Relaxed crystal structures

RbOH·H2O (Cmc21), relaxed in r2SCAN+rVV10:
{"group": "Cmc2_1", "cell": {"a": 3.915, "b": 10.618, "c": 6.566}, "sites": [["Rb", "4a", 0, 0.0907, 0], ["O", "4a", 0, 0.3979, 0.1321], ["O", "4a", 0, 0.1922, 0.4161], ["H", "4a", 0, 0.3298, 0.2307], ["H", "8b", 0.2036, 0.1583, 0.4956]]}

RbOH·2H2O (P4mm), relaxed in r2SCAN+rVV10:
{"group": "P4mm", "cell": {"a": 4.673, "c": 3.91}, "sites": [["Rb", "1b", 0.5, 0.5, 0.5], ["O", "1a", 0, 0, 0.2767], ["H", "1a", 0, 0, 0.5232], ["O", "2c", 0.5, 0, -0.0589], ["H", "4e", 0.3269, 0, 0.0885]]}

RbOH·2H2O (I4mm), relaxed in r2SCAN+rVV10:
{"group": "I4mm", "cell": {"a": 4.745, "c": 7.512}, "sites": [["Rb", "2a", 0, 0, 0.766], ["O", "2a", 0, 0, 0.1668], ["H", "2a", 0, 0, 0.2953], ["O", "4b", 0, 0.5, 0.0029], ["H", "8d", 0.3298, 0, 0.08]]}

RbOH·H2O (Cmc21), relaxed in r2SCAN+rVV10:
{"group": "Cmc2_1", "cell": {"a": 4.359, "b": 10.438, "c": 6.047}, "sites": [["Rb", "4a", 0, 0.1036, 0], ["O", "4a", 0, 0.3935, 0.1734], ["O", "4a", 0, 0.1675, 0.471], ["H", "4a", 0, 0.2444, 0.3815], ["H", "8b", 0.1851, 0.3669, 0.0825]]}

RbOH·H2O (Cmc21), relaxed in r2SCAN+rVV10:
{"group": "Cmc2_1", "cell": {"a": 4.222, "b": 10.667, "c": 5.909}, "sites": [["Rb", "4a", 0, 0.1542, 0.416], ["O", "4a", 0, 0.5335, 0.0272], ["O", "4a", 0, 0.1573, 0.9057], ["H", "4a", 0, 0.5098, 0.1855], ["H", "8b", 0.1921, 0.107, 0.9556]]}

RbOH·2H2O (Pmm2), relaxed in r2SCAN+rVV10:
{"group": "Pmm2", "cell": {"a": 4.784, "b": 4.894, "c": 3.561}, "sites": [["Rb", "1b", 0, 0.5, 0.42], ["O", "1a", 0, 0, 0.7428], ["H", "1a", 0, 0, 0.0126], ["O", "1c", 0.5, 0, 0.3906], ["H", "2e", 0.3314, 0, 0.5586], ["O", "1d", 0.5, 0.5, -0.0656], ["H", "2h", 0.5, 0.3365, 0.0937]]}

RbOH·2H2O (P42mc), relaxed in r2SCAN+rVV10:
{"group": "P4_2mc", "cell": {"a": 5.065, "c": 6.482}, "sites": [["Rb", "2c", 0, 0.5, 0.206], ["O", "2a", 0, 0, 0.3506], ["H", "2a", 0, 0, 0.4993], ["O", "2c", 0, 0.5, 0.6756], ["H", "4d", 0.337, 0, 0.2625], ["O", "2b", 0.5, 0.5, 0.9763], ["H", "4e", 0.3434, 0.5, 0.5652]]}
